Relaxed point defects in Mg3Al2Se6 (R3)

Each is one defect in a periodic cell, named by the atoms that it adds and removes. Nearby atoms may have rearranged, and its site needn't be the most stable one. Unless it was free, the lattice is the bulk crystal's, which may come from another functional.

One Se vacancy (Al10Mg15Se29, charge +2), loosely relaxed in r2SCAN+rVV10:
54
Lattice="0 -8.2084 -6.5487 10.663 -6.1563 0 -3.5543 -10.2605 6.5487" pbc="T T T"
Al 0.007 -8.205 -4.493
Se 9.441 -16.371 -3.959
Se 5.837 -14.533 -4.03
Se 5.834 -10.149 -3.978
Se 2.485 -12.322 -3.935
Se 9.523 -12.31 -3.923
Se 2.35 -8.267 -3.91
Al 7.128 -16.42 -3.268
Al 0 -4.139 -3.266
Al 3.578 -14.346 -3.211
Al 3.532 -10.257 -3.247
Se 3.555 -18.482 -1.108
Se 7.161 -12.397 -1.129
Se -0.038 -12.186 -1.073
Se 3.491 -6.179 -1.125
Se 7.04 -8.216 -0.887
Se 7.135 -20.439 -0.843
Se 0.067 -16.358 -0.781
Se 7.054 -16.372 -0.828
Se 3.573 -14.322 -0.821
Se 3.531 -10.318 -0.818
Se 0.045 -4.14 -0.831
Mg 6.008 -10.447 -0.119
Mg 5.743 -6.152 -0.066
Mg 2.421 -20.365 -0.006
Mg 5.735 -18.451 0.015
Mg 2.544 -16.523 -0.018
Mg -1.089 -14.193 -0.044
Mg 2.17 -12.35 0.015
Mg 9.402 -8.26 -0.004
Mg 5.874 -22.434 0.051
Mg -1.035 -18.479 0.064
Mg 5.974 -14.203 0.07
Mg 2.474 -4.274 0.063
Mg 9.153 -12.009 0.188
Mg 2.882 -8.112 0.194
Mg -1.41 -10.729 0.294
Se -1.268 -14.242 2.54
Se 6.144 -10.275 2.484
Se 5.874 -18.585 2.618
Se 2.524 -16.403 2.554
Se 2.302 -12.436 2.577
Se 2.31 -8.101 2.637
Se -1.229 -6.316 2.64
Se 5.881 -14.29 2.658
Se -1.092 -10.272 2.758
Al 3.538 -18.468 3.26
Al 3.551 -14.362 3.318
Al 0.021 -12.367 3.333
Al 7.096 -12.314 3.314
Al 0.03 -8.227 3.371
Se 3.506 -14.356 5.728
Se 0.001 -12.389 5.723
Se 7.131 -16.381 6.127

One Se vacancy (Al10Mg15Se29, charge -2), relaxed in r2SCAN+rVV10:
54
Lattice="0 -8.2084 -6.5487 10.663 -6.1563 0 -3.5543 -10.2605 6.5487" pbc="T T T"
Se 2.549 -8.442 -4.249
Se 5.829 -14.549 -4.003
Se 2.589 -12.318 -3.992
Se 9.426 -16.187 -3.913
Se 9.852 -12.42 -3.91
Se 5.991 -10.258 -3.924
Al 3.523 -14.434 -3.32
Al 3.66 -10.269 -3.256
Al 7.178 -16.41 -3.193
Al 7.166 -8.271 -3.232
Al 0.03 -4.18 -3.162
Al 0.423 -8.267 -2.901
Se 3.509 -18.461 -1.022
Se 3.382 -6.259 -1.049
Se 3.5 -14.357 -0.896
Se 7.194 -12.336 -0.949
Se -0.065 -11.948 -0.874
Se 7.024 -20.553 -0.818
Se 7.13 -16.411 -0.769
Se -0.042 -16.274 -0.798
Se 3.531 -10.142 -0.838
Se 7.128 -8.224 -0.831
Se -0.066 -4.249 -0.741
Mg 1.712 -8.068 -0.34
Mg -1.299 -18.488 -0.209
Mg -1.186 -14.014 -0.083
Mg 2.243 -12.246 -0.087
Mg 2.422 -20.415 0.035
Mg 5.767 -18.471 0.005
Mg 2.396 -16.512 0.004
Mg 5.942 -14.24 -0.049
Mg 6.002 -10.392 -0.004
Mg 5.636 -6.277 -0.043
Mg 2.413 -4.242 -0.03
Mg 6.021 -22.779 0.106
Mg -0.98 -9.739 0.07
Mg 9.566 -8.145 0.093
Mg -1.211 -6.677 0.121
Se 2.194 -8.052 2.417
Se -1.268 -14.199 2.522
Se 2.318 -12.522 2.522
Se 5.894 -18.665 2.592
Se 2.577 -16.463 2.591
Se 5.828 -14.217 2.563
Se 6.065 -10.225 2.597
Se -1.06 -10.238 2.683
Se -1.273 -6.157 2.73
Al 0.018 -12.306 3.244
Al 7.078 -12.283 3.322
Al -0.036 -8.147 3.306
Al 3.566 -14.399 3.373
Se 7.049 -16.479 5.468
Se 0.032 -12.371 5.647
Se 3.52 -14.434 5.793

One Se vacancy (Al10Mg15Se29, charge +1, atomic moments summing to 0.2 μB), relaxed in r2SCAN+rVV10:
54
Lattice="0 -8.2084 -6.5487 10.663 -6.1563 0 -3.5543 -10.2605 6.5487" pbc="T T T"
Al -0.003 -8.233 -4.486
Se 5.858 -14.499 -3.99
Se 2.514 -12.316 -3.962
Se 5.835 -10.156 -3.97
Se 9.435 -16.386 -3.919
Se 9.54 -12.315 -3.949
Se 2.343 -8.288 -3.918
Al 3.564 -14.375 -3.254
Al 7.107 -8.229 -3.274
Al 7.12 -16.399 -3.21
Al 3.541 -10.269 -3.207
Al 0.018 -4.152 -3.235
Se 3.424 -6.229 -1.065
Se 3.597 -18.473 -1.038
Se 7.185 -12.371 -1.024
Se -0.009 -12.115 -1.021
Se 7.13 -20.474 -0.856
Se 3.569 -14.339 -0.851
Se 7.061 -8.221 -0.872
Se 7.167 -16.368 -0.781
Se 0.035 -16.298 -0.754
Se 3.543 -10.237 -0.788
Se 0.011 -4.258 -0.813
Mg 5.856 -22.481 0.013
Mg 2.428 -20.379 -0.003
Mg -1.05 -18.448 0.049
Mg 5.822 -18.434 0.04
Mg 2.514 -16.515 -0.009
Mg 5.973 -14.231 0.043
Mg -1.119 -14.081 -0.01
Mg 9.421 -12.554 0.012
Mg 2.23 -12.319 -0.016
Mg 6.032 -10.421 -0.024
Mg 2.263 -8.118 0.016
Mg 5.663 -6.249 -0.016
Mg 2.46 -4.242 0.019
Mg -1.037 -10.163 0.09
Mg 9.402 -8.385 0.052
Se 5.889 -18.601 2.645
Se 2.53 -16.424 2.568
Se -1.252 -14.248 2.562
Se 2.296 -12.449 2.568
Se 6.089 -10.239 2.565
Se 2.286 -8.111 2.594
Se -1.232 -6.286 2.59
Se 5.855 -14.261 2.652
Se -1.08 -10.224 2.687
Al 3.533 -14.369 3.335
Al 0 -12.314 3.286
Al 7.112 -12.29 3.284
Al 0.016 -8.184 3.386
Se 3.454 -14.41 5.747
Se 0.005 -12.348 5.691
Se 7.105 -16.458 6.139

One Mg vacancy (Al10Mg14Se30, charge -2), relaxed in r2SCAN+rVV10:
54
Lattice="0 -8.2084 -6.5487 10.663 -6.1563 0 -3.5543 -10.2605 6.5487" pbc="T T T"
Se 9.727 -12.277 -4.075
Se 9.402 -16.259 -3.956
Se 5.845 -14.549 -3.995
Se 2.57 -12.31 -3.976
Se 5.84 -10.121 -3.979
Se 2.305 -8.384 -3.973
Al 3.568 -14.38 -3.26
Al 7.14 -8.219 -3.251
Al -0.017 -8.12 -3.291
Al 7.139 -16.421 -3.19
Al 3.572 -10.252 -3.195
Al -0.026 -4.167 -3.163
Se 7.111 -12.318 -1.093
Se 3.567 -18.47 -1.037
Se -0.022 -12.341 -1.036
Se 3.553 -6.145 -1.028
Se 3.55 -14.373 -0.858
Se 0.003 -8.204 -0.858
Se 7.039 -20.677 -0.809
Se 0.011 -16.409 -0.761
Se 7.09 -16.437 -0.768
Se 3.555 -10.282 -0.764
Se 7.1 -8.219 -0.848
Se -0.02 -4.065 -0.732
Mg 5.837 -6.103 -0.062
Mg 2.472 -20.462 -0.049
Mg 5.82 -18.625 -0.016
Mg -1.463 -18.469 -0.034
Mg 2.471 -16.551 0.022
Mg -1.258 -14.24 -0.01
Mg 5.975 -14.217 -0.006
Mg 2.199 -12.368 0.023
Mg 9.336 -12.33 -0.024
Mg -1.091 -10.369 -0.017
Mg 6.047 -10.385 0.01
Mg 2.416 -8.069 -0.007
Mg 9.558 -7.926 -0.03
Mg 2.46 -4.176 -0.025
Se 5.805 -14.184 2.537
Se 5.871 -18.631 2.592
Se 2.567 -16.414 2.593
Se -1.286 -14.196 2.599
Se 2.287 -12.5 2.593
Se 6.146 -10.265 2.585
Se -0.993 -10.249 2.569
Se 2.27 -8.073 2.579
Se -1.277 -6.339 2.57
Al -0.003 -12.314 3.324
Al 7.108 -12.341 3.409
Al -0.011 -8.207 3.382
Al 3.577 -14.377 3.457
Se 7.016 -16.246 5.562
Se 0.006 -12.263 5.721
Se 3.675 -14.37 5.806

One Mg vacancy (Al10Mg14Se30, charge -1, atomic moments summing to 0.6 μB), loosely relaxed in r2SCAN+rVV10:
54
Lattice="0 -8.2084 -6.5487 10.663 -6.1563 0 -3.5543 -10.2605 6.5487" pbc="T T T"
Se 9.756 -12.425 -4.208
Se 5.853 -14.559 -4.01
Se 2.568 -12.333 -3.98
Se 5.862 -10.144 -3.995
Se 9.408 -16.364 -3.929
Se 2.342 -8.419 -3.922
Al 3.573 -14.403 -3.269
Al 0.014 -8.253 -3.268
Al 7.129 -8.223 -3.277
Al 0.002 -4.212 -3.279
Al 7.117 -16.443 -3.195
Al 3.606 -10.305 -3.181
Se 3.539 -18.464 -1.058
Se 7.148 -12.317 -1.118
Se 3.538 -6.151 -1.064
Se 0.003 -12.277 -1.037
Se 3.566 -14.365 -0.866
Se 7.115 -8.19 -0.873
Se 7.044 -20.614 -0.824
Se 0.017 -16.371 -0.777
Se 7.08 -16.42 -0.776
Se 3.595 -10.293 -0.76
Se -0.006 -8.198 -0.849
Se -0.019 -4.054 -0.834
Mg 2.424 -20.436 -0.066
Mg -1.239 -14.183 -0.067
Mg 5.805 -6.097 -0.071
Mg 5.792 -18.578 -0.04
Mg 2.484 -16.529 0.01
Mg 5.986 -14.198 -0.002
Mg 2.221 -12.361 0.018
Mg 9.346 -12.312 0
Mg -1.118 -10.354 0.017
Mg 6.084 -10.38 -0.013
Mg 2.43 -8.087 -0.03
Mg 9.522 -7.988 0.021
Mg 2.451 -4.208 -0.022
Mg -1.33 -18.423 0.05
Se -1.261 -14.232 2.546
Se 5.884 -18.646 2.589
Se 2.565 -16.415 2.577
Se 5.817 -14.216 2.566
Se 2.276 -12.482 2.59
Se 6.112 -10.272 2.565
Se -1.074 -10.245 2.621
Se 2.272 -8.096 2.56
Se -1.271 -6.323 2.579
Al -0.02 -12.317 3.294
Al 3.556 -14.368 3.443
Al 7.097 -12.328 3.389
Al -0.002 -8.205 3.362
Se -0.061 -12.267 5.7
Se 3.616 -14.346 5.791
Se 6.922 -15.972 6.13

One Al vacancy (Al9Mg15Se30, charge -3), relaxed in r2SCAN+rVV10:
54
Lattice="0 -8.2084 -6.5487 10.663 -6.1563 0 -3.5543 -10.2605 6.5487" pbc="T T T"
Se 9.397 -16.324 -3.952
Se 5.982 -14.403 -3.957
Se 2.632 -12.319 -3.986
Se 9.633 -12.345 -3.987
Se 5.818 -10.093 -3.985
Se 2.257 -8.41 -4.003
Al 3.618 -14.459 -3.316
Al 7.133 -8.215 -3.252
Al 7.104 -16.387 -3.202
Al 3.539 -10.262 -3.187
Al -0.005 -8.242 -3.212
Al 0.023 -4.164 -3.195
Se -0.012 -12.31 -1.07
Se 7.086 -12.263 -1.058
Se 3.578 -6.186 -1.079
Se 3.562 -18.458 -1
Se 7.096 -20.458 -0.863
Se 3.61 -14.356 -0.871
Se 7.14 -16.383 -0.778
Se 3.521 -10.243 -0.776
Se -0.017 -8.201 -0.831
Se 7.114 -8.217 -0.841
Se -0.015 -4.149 -0.778
Se -0.01 -16.415 -0.748
Mg -1.274 -18.415 -0.087
Mg 2.353 -16.49 -0.082
Mg -1.091 -14.314 -0.055
Mg 6.056 -22.642 -0.04
Mg 2.352 -20.361 -0.043
Mg 5.794 -18.458 0.013
Mg 5.989 -14.198 0.029
Mg 2.209 -12.378 -0.023
Mg 5.975 -10.36 0.044
Mg 9.547 -8.097 0.022
Mg 5.784 -6.179 0.017
Mg 2.471 -4.252 -0.004
Mg 9.266 -12.355 0.141
Mg -1.042 -10.42 0.149
Mg 2.414 -8.025 0.14
Se 5.871 -18.666 2.599
Se 2.616 -16.424 2.555
Se -1.284 -14.353 2.579
Se 5.814 -14.134 2.598
Se 2.227 -12.54 2.56
Se -0.995 -10.292 2.608
Se 5.965 -10.163 2.614
Se 2.324 -8.016 2.603
Se -1.31 -6.301 2.597
Al -0.136 -12.312 3.215
Al 7.182 -12.191 3.236
Al 3.554 -14.356 3.343
Se 7.08 -16.434 5.517
Se -0.05 -12.355 5.67
Se 3.553 -14.348 5.775

One Al vacancy (Al9Mg15Se30, charge -2, atomic moments summing to 0.6 μB), relaxed in r2SCAN+rVV10:
54
Lattice="0 -8.2084 -6.5487 10.663 -6.1563 0 -3.5543 -10.2605 6.5487" pbc="T T T"
Se 9.395 -16.301 -3.952
Se 5.968 -14.398 -3.953
Se 2.603 -12.355 -4
Se 9.665 -12.331 -3.98
Se 5.823 -10.108 -3.969
Se 2.267 -8.424 -3.987
Al 3.614 -14.465 -3.313
Al 7.107 -16.372 -3.196
Al 3.539 -10.295 -3.199
Al 0.007 -8.232 -3.205
Al 7.11 -8.202 -3.24
Al 0.008 -4.137 -3.173
Se -0.041 -12.328 -1.092
Se 3.57 -6.17 -1.103
Se 3.556 -18.456 -1.009
Se 7.109 -12.274 -1.045
Se 3.588 -14.374 -0.881
Se 7.085 -20.458 -0.844
Se -0.013 -16.414 -0.762
Se 7.122 -16.381 -0.772
Se 3.523 -10.276 -0.791
Se 0.001 -8.197 -0.817
Se 7.102 -8.208 -0.833
Se -0.015 -4.133 -0.754
Mg -1.285 -18.398 -0.05
Mg 2.345 -16.507 -0.06
Mg 2.193 -12.393 -0.054
Mg 6.047 -22.651 -0.034
Mg 2.372 -20.354 -0.016
Mg 5.774 -18.456 0.029
Mg -1.105 -14.325 -0.039
Mg 5.97 -14.193 0.017
Mg 5.979 -10.363 0.025
Mg 9.54 -8.072 0.015
Mg 5.771 -6.171 0.011
Mg 2.482 -4.231 -0.028
Mg 9.289 -12.351 0.135
Mg -1.064 -10.406 0.078
Mg 2.444 -8.043 0.083
Se 2.25 -12.5 2.541
Se 5.852 -18.648 2.612
Se 2.592 -16.407 2.563
Se -1.297 -14.232 2.585
Se 5.808 -14.14 2.591
Se -1.069 -10.252 2.587
Se 6.017 -10.175 2.603
Se 2.474 -8.162 2.578
Se -1.314 -6.47 2.623
Al -0.066 -12.255 3.253
Al 7.152 -12.22 3.274
Al 3.544 -14.349 3.352
Se 7.094 -16.422 5.501
Se -0.034 -12.315 5.682
Se 3.546 -14.341 5.777

One interstitial Se atom (Al10Mg15Se31, charge -2), relaxed in r2SCAN+rVV10:
56
Lattice="0 -8.2084 -6.5487 10.663 -6.1563 0 -3.5543 -10.2605 6.5487" pbc="T T T"
Se 4.588 -12.076 -4.324
Se 5.696 -14.983 -4.052
Se 9.737 -12.198 -3.962
Se 6.046 -9.382 -3.971
Se 2.22 -8.53 -3.981
Se 9.362 -16.221 -3.881
Se 1.366 -12.608 -3.824
Al 3.375 -14.087 -3.462
Al 2.836 -10.79 -3.325
Al 7.077 -16.638 -3.186
Al -0.033 -8.162 -3.206
Al 0.118 -4.02 -3.15
Mg 5.99 -10.319 -1.58
Se 7.218 -12.429 -1.234
Se 3.604 -18.507 -1.04
Se 3.504 -14.279 -0.989
Se 3.458 -10.355 -0.984
Se 3.501 -6.128 -1.016
Se 7.219 -8.104 -0.882
Se 7.123 -20.539 -0.845
Se 7.056 -16.413 -0.765
Se -0.093 -12.261 -0.794
Se 0.006 -8.149 -0.803
Se 0.089 -4.049 -0.753
Se 0.054 -16.433 -0.745
Mg 2.572 -16.489 -0.065
Mg 5.896 -14.157 -0.094
Mg 6.001 -22.662 0.031
Mg -1.308 -18.524 -0.003
Mg 5.814 -18.514 0.035
Mg 9.33 -12.227 0.02
Mg 2.473 -8.134 -0.014
Mg 5.75 -6.173 0.03
Mg -1.149 -14.285 0.066
Mg 2.22 -12.344 0.063
Mg -1.178 -10.256 0.094
Mg 9.564 -8.078 0.114
Mg 2.431 -20.38 0.173
Mg 2.581 -4.233 0.366
Se 6.315 -10.393 2.321
Se 2.68 -16.125 2.521
Se 5.851 -14.217 2.537
Se 6.22 -18.396 2.583
Se -1.148 -14.294 2.641
Se 2.348 -12.232 2.63
Se 2.306 -8.102 2.577
Se -1.295 -6.483 2.568
Se -1.064 -10.268 2.672
Al 3.941 -18.02 3.304
Al 0.037 -12.305 3.322
Al 7.126 -12.339 3.29
Al 3.612 -14.131 3.365
Al 0.067 -8.27 3.363
Se 7.096 -16.398 5.565
Se 0.024 -12.333 5.715
Se 3.555 -14.316 5.78

One interstitial Se atom (Al10Mg15Se31, charge -1, atomic moments summing to 0.7 μB), relaxed in r2SCAN+rVV10:
56
Lattice="0 -8.2084 -6.5487 10.663 -6.1563 0 -3.5543 -10.2605 6.5487" pbc="T T T"
Se 4.393 -12.037 -4.291
Se 5.775 -14.871 -4.036
Se 9.696 -12.184 -3.976
Se 6 -9.512 -3.959
Se 2.197 -8.46 -3.964
Se 9.381 -16.226 -3.897
Se 1.49 -12.596 -3.785
Al 3.461 -14.211 -3.354
Al 7.087 -16.628 -3.205
Al 2.797 -10.642 -3.196
Al -0.071 -8.129 -3.208
Mg 5.987 -10.328 -1.468
Se 7.198 -12.452 -1.248
Se 3.611 -18.48 -1.066
Se 3.514 -6.122 -1.025
Se 7.126 -20.528 -0.864
Se 3.53 -14.297 -0.921
Se -0.057 -12.284 -0.886
Se 3.45 -10.325 -0.897
Se 7.223 -8.129 -0.888
Se 0.051 -16.433 -0.757
Se 7.074 -16.426 -0.785
Se -0.009 -8.142 -0.808
Se 0.056 -4.055 -0.768
Mg 5.935 -14.185 -0.05
Mg 6.013 -22.658 0.01
Mg -1.318 -18.511 -0.009
Mg 5.817 -18.511 0.017
Mg 2.554 -16.507 -0.035
Mg -1.147 -14.281 0.037
Mg 9.3 -12.234 0.015
Mg -1.155 -10.283 0.043
Mg 2.441 -8.086 0.002
Mg 5.766 -6.197 -0.002
Mg 2.448 -20.346 0.111
Mg 2.216 -12.358 0.093
Mg 9.572 -8.058 0.096
Mg 2.509 -4.213 0.232
Se 6.303 -10.369 2.294
Se 2.67 -16.196 2.545
Se 6.193 -18.416 2.57
Se -1.15 -14.285 2.618
Se 5.875 -14.223 2.561
Se 2.355 -12.286 2.645
Se -1.027 -10.267 2.625
Se 2.327 -8.109 2.588
Se -1.249 -6.42 2.575
Al 3.92 -18.11 3.288
Al 0.041 -12.308 3.321
Al 7.135 -12.311 3.275
Al -3.438 -14.287 3.372
Al 3.622 -14.191 3.377
Al 0.068 -8.261 3.358
Se 7.103 -16.394 5.535
Se 0.022 -12.316 5.715
Se 3.551 -14.325 5.797

One interstitial Mg atom (Al10Mg16Se30, charge +2), loosely relaxed in r2SCAN+rVV10:
56
Lattice="0 -8.2084 -6.5487 10.663 -6.1563 0 -3.5543 -10.2605 6.5487" pbc="T T T"
Se 9.38 -16.264 -4.029
Se 5.864 -14.488 -4.002
Se 2.558 -12.316 -4.038
Se 9.63 -12.302 -3.974
Se 5.848 -10.144 -3.998
Se 2.304 -8.355 -4.022
Mg 0.003 -12.318 -3.359
Al 0.052 -8.155 -3.264
Al 7.097 -8.208 -3.262
Al 7.035 -16.423 -3.199
Al 3.586 -14.434 -3.248
Al 3.594 -10.199 -3.212
Al -0.003 -4.097 -3.206
Se 3.57 -18.45 -1.12
Se 7.065 -12.322 -1.135
Se 3.564 -6.182 -1.138
Se 7.106 -20.482 -0.858
Se 3.532 -14.372 -0.87
Se -0.008 -12.312 -0.868
Se 0.014 -8.217 -0.877
Se 7.088 -8.206 -0.863
Se 0.026 -16.405 -0.796
Se 7.086 -16.413 -0.803
Se 3.54 -10.25 -0.816
Se -0.006 -4.092 -0.769
Mg 9.297 -12.341 -0.151
Mg 9.518 -8.017 -0.156
Mg 2.497 -4.221 -0.155
Mg -1.349 -18.486 -0.059
Mg 6.025 -10.379 -0.054
Mg 5.769 -6.17 -0.051
Mg 6.004 -22.66 -0.015
Mg 2.437 -20.347 -0.04
Mg 5.743 -18.484 0.022
Mg 2.492 -16.557 0.01
Mg 5.955 -14.206 -0.018
Mg 2.333 -12.332 0.049
Mg -1.164 -10.278 0.033
Mg 2.435 -8.048 -0.027
Mg -1.19 -14.329 0.061
Se 6.081 -10.248 2.533
Se 2.298 -8.096 2.55
Se -1.269 -6.32 2.518
Se 5.851 -18.612 2.593
Se 2.538 -16.404 2.571
Se -1.263 -14.236 2.613
Se 5.849 -14.235 2.562
Se 2.316 -12.446 2.593
Se -1.039 -10.241 2.586
Al 0.016 -12.305 3.297
Al 7.031 -12.299 3.309
Al 3.562 -14.37 3.358
Al 0.053 -8.256 3.362
Se 7.107 -16.349 5.429
Se 0.008 -12.286 5.69
Se 3.548 -14.349 5.767

One interstitial Mg atom (Al10Mg16Se30, charge +1, atomic moments summing to 0.4 μB), loosely relaxed in r2SCAN+rVV10:
56
Lattice="0 -8.2084 -6.5487 10.663 -6.1563 0 -3.5543 -10.2605 6.5487" pbc="T T T"
Se 9.375 -16.221 -4.016
Se 5.857 -14.502 -3.992
Se 2.594 -12.29 -4.005
Se 9.61 -12.267 -3.982
Se 5.893 -10.107 -3.992
Se 2.309 -8.332 -4.001
Mg -0.008 -12.346 -3.525
Al 0.036 -8.113 -3.264
Al 7.043 -16.433 -3.212
Al 3.575 -14.431 -3.246
Al 3.633 -10.178 -3.203
Se 3.559 -18.452 -1.102
Se 7.088 -12.324 -1.096
Se 3.552 -6.162 -1.091
Se -0.001 -12.305 -0.967
Se 3.531 -14.375 -0.856
Se 0.009 -8.193 -0.867
Se 7.11 -8.195 -0.87
Se 7.086 -20.489 -0.848
Se 0.026 -16.421 -0.79
Se 7.094 -16.419 -0.81
Se 3.552 -10.232 -0.797
Se -0.008 -4.08 -0.811
Mg 9.325 -12.303 -0.088
Mg 9.535 -8.04 -0.108
Mg 2.447 -4.221 -0.087
Mg 6.005 -22.677 -0.006
Mg 2.428 -20.358 -0.03
Mg -1.332 -18.503 -0.036
Mg 5.743 -18.476 0.02
Mg 2.485 -16.554 0.029
Mg -1.181 -14.307 0.011
Mg 5.957 -14.219 -0.015
Mg 2.316 -12.32 0.026
Mg 6.037 -10.367 -0.049
Mg -1.143 -10.289 0.006
Mg 2.424 -8.044 0
Mg 5.773 -6.174 -0.036
Se 6.064 -10.266 2.539
Se -1.311 -6.4 2.547
Se 5.884 -18.508 2.576
Se 2.469 -16.406 2.588
Se -1.244 -14.261 2.563
Se 5.813 -14.283 2.561
Se 2.326 -12.439 2.582
Se -1.033 -10.284 2.566
Se 2.304 -8.128 2.573
Al 7.108 -20.464 3.296
Al 3.58 -18.429 3.272
Al 3.534 -14.387 3.345
Al 0.022 -12.339 3.277
Al 7.004 -12.342 3.311
Al 0.041 -8.298 3.363
Se 7.121 -16.369 5.455
Se 0.004 -12.315 5.681
Se 3.547 -14.353 5.759

One interstitial Al atom (Al11Mg15Se30, charge +3), loosely relaxed in r2SCAN+rVV10:
56
Lattice="0 -8.2084 -6.5487 10.663 -6.1563 0 -3.5543 -10.2605 6.5487" pbc="T T T"
Se 9.471 -16.436 -4.012
Se 5.893 -14.486 -4.003
Se 9.625 -12.382 -4.007
Se 2.395 -12.34 -4.005
Se 5.824 -10.207 -3.996
Se 2.339 -8.328 -4.029
Al 0.011 -12.331 -3.268
Al 7.089 -8.258 -3.258
Al 0.098 -8.188 -3.268
Al -0.006 -4.158 -3.256
Al 7.01 -16.47 -3.202
Al 3.6 -14.491 -3.246
Al 3.575 -10.185 -3.212
Se 3.562 -18.475 -1.144
Se 7.096 -12.356 -1.13
Se 3.585 -6.178 -1.13
Se 7.117 -20.493 -0.872
Se 3.541 -14.398 -0.879
Se 0.009 -12.319 -0.926
Se 0.031 -8.239 -0.882
Se 7.099 -8.229 -0.857
Se 7.085 -16.455 -0.816
Se 0.055 -16.418 -0.805
Se 3.544 -10.263 -0.827
Se 0.013 -4.13 -0.829
Mg 9.331 -12.341 -0.172
Mg 9.548 -8.076 -0.227
Mg 2.481 -4.229 -0.183
Mg 6.025 -22.698 -0.054
Mg -1.333 -18.503 -0.075
Mg 6.039 -10.406 -0.083
Mg 5.799 -6.175 -0.065
Mg 2.45 -20.372 -0.042
Mg 5.723 -18.519 0.016
Mg 2.516 -16.59 0.025
Mg -1.191 -14.376 0.04
Mg 5.97 -14.234 -0.029
Mg 2.388 -12.349 0.045
Mg -1.184 -10.263 0.025
Mg 2.457 -8.052 -0.042
Se 5.897 -14.241 2.55
Se 6.036 -10.261 2.511
Se 2.348 -8.151 2.535
Se -1.166 -6.185 2.549
Se 5.834 -18.674 2.574
Se 2.562 -16.436 2.575
Se -1.257 -14.235 2.576
Se 2.319 -12.473 2.574
Se -1.018 -10.225 2.57
Al 3.589 -14.395 3.346
Al 0.024 -12.315 3.296
Al 7.016 -12.274 3.306
Al 0.122 -8.27 3.365
Se 7.13 -16.388 5.404
Se 3.573 -14.36 5.748
Se 0.02 -12.305 5.687

One interstitial Al atom (Al11Mg15Se30, charge +2, atomic moments summing to 0.5 μB), relaxed in r2SCAN+rVV10:
56
Lattice="0 -8.2084 -6.5487 10.663 -6.1563 0 -3.5543 -10.2605 6.5487" pbc="T T T"
Se 9.376 -16.215 -3.997
Se 5.876 -14.513 -4.007
Se 2.629 -12.314 -3.988
Se 9.633 -12.304 -3.991
Se 5.883 -10.159 -3.997
Se 2.328 -8.354 -4.016
Al 0.005 -12.345 -3.52
Al 7.129 -8.222 -3.258
Al 7.03 -16.446 -3.194
Al 3.611 -14.467 -3.233
Al 3.637 -10.182 -3.195
Al 0.073 -8.127 -3.25
Al 0.011 -4.101 -3.24
Se 3.567 -18.48 -1.136
Se 7.096 -12.351 -1.127
Se 0.008 -12.328 -1.067
Se 3.567 -6.171 -1.125
Se 7.098 -20.512 -0.857
Se 3.547 -14.404 -0.858
Se 0.033 -8.214 -0.865
Se 7.115 -8.218 -0.858
Se 0.038 -16.443 -0.801
Se 7.093 -16.448 -0.801
Se 3.565 -10.252 -0.801
Se 0.009 -4.108 -0.806
Mg -1.333 -18.519 -0.051
Mg 9.32 -12.339 -0.109
Mg 6.055 -10.399 -0.061
Mg 9.547 -8.051 -0.129
Mg 5.781 -6.186 -0.056
Mg 2.486 -4.23 -0.109
Mg 6.016 -22.704 -0.029
Mg 2.443 -20.376 -0.042
Mg 5.737 -18.513 0.013
Mg 2.5 -16.591 0.016
Mg -1.176 -14.339 -0.01
Mg 5.975 -14.231 -0.018
Mg 2.337 -12.347 -0.007
Mg -1.142 -10.302 -0.027
Mg 2.455 -8.05 -0.019
Se 2.313 -12.484 2.544
Se -1.013 -10.307 2.534
Se 6.103 -10.282 2.525
Se 5.874 -18.599 2.579
Se 2.523 -16.442 2.575
Se -1.249 -14.264 2.552
Se 5.839 -14.288 2.557
Se 2.306 -8.112 2.552
Se -1.301 -6.425 2.555
Al 3.552 -14.405 3.339
Al 0.028 -12.357 3.28
Al 7.006 -12.352 3.315
Al 0.061 -8.332 3.359
Se 7.129 -16.39 5.423
Se 3.558 -14.37 5.748
Se 0.018 -12.319 5.674

Se in place of one Mg atom (Al10Mg14Se31, charge -2), loosely relaxed in r2SCAN+rVV10:
55
Lattice="0 -8.2084 -6.5487 10.663 -6.1563 0 -3.5543 -10.2605 6.5487" pbc="T T T"
Se 10.289 -13.326 -5.847
Se 5.856 -14.543 -4.001
Se 5.907 -10.12 -3.966
Se 2.383 -8.418 -3.97
Se 9.387 -16.389 -3.889
Se 2.62 -12.296 -3.947
Al -0.026 -8.127 -3.529
Se 9.435 -12.117 -3.413
Al 3.576 -14.387 -3.262
Al 7.111 -16.435 -3.183
Al 3.644 -10.258 -3.161
Al -0.012 -3.987 -3.047
Se 0.001 -12.377 -1.063
Se 3.536 -18.45 -1.043
Se 6.94 -12.302 -1.001
Se 0.035 -8.281 -0.987
Se 3.506 -6.096 -1.036
Se 7.055 -20.597 -0.918
Se 3.525 -14.394 -0.863
Se 7.109 -8.147 -0.861
Se -0.051 -16.381 -0.837
Se 7.087 -16.422 -0.764
Se 3.562 -10.244 -0.743
Se -0.014 -3.934 -0.623
Mg 9.352 -12.339 -0.421
Mg 5.805 -18.59 -0.066
Mg -1.067 -10.377 -0.092
Mg 5.778 -6.077 -0.063
Mg 2.475 -20.446 -0.04
Mg -1.41 -18.418 0.023
Mg 2.4 -16.541 -0.006
Mg 5.925 -14.258 0.047
Mg -1.276 -14.221 -0.025
Mg 2.22 -12.351 -0.009
Mg 6.028 -10.297 0.048
Mg 2.37 -8.04 -0.04
Mg 2.468 -4.121 0.016
Mg 9.491 -7.831 0.107
Se -1.327 -6.365 2.354
Se 5.866 -18.54 2.547
Se -0.97 -10.244 2.495
Se 2.511 -16.395 2.572
Se -1.326 -14.177 2.594
Se 5.777 -14.198 2.57
Se 2.273 -12.47 2.564
Se 6.046 -10.235 2.597
Se 2.251 -8.051 2.55
Al 3.583 -18.429 3.276
Al -0.005 -12.292 3.308
Al 7.115 -12.301 3.293
Al -0.054 -8.154 3.289
Al 3.528 -14.354 3.422
Se 7.229 -16.602 5.119
Se 0.026 -12.231 5.705
Se 3.63 -14.365 5.768
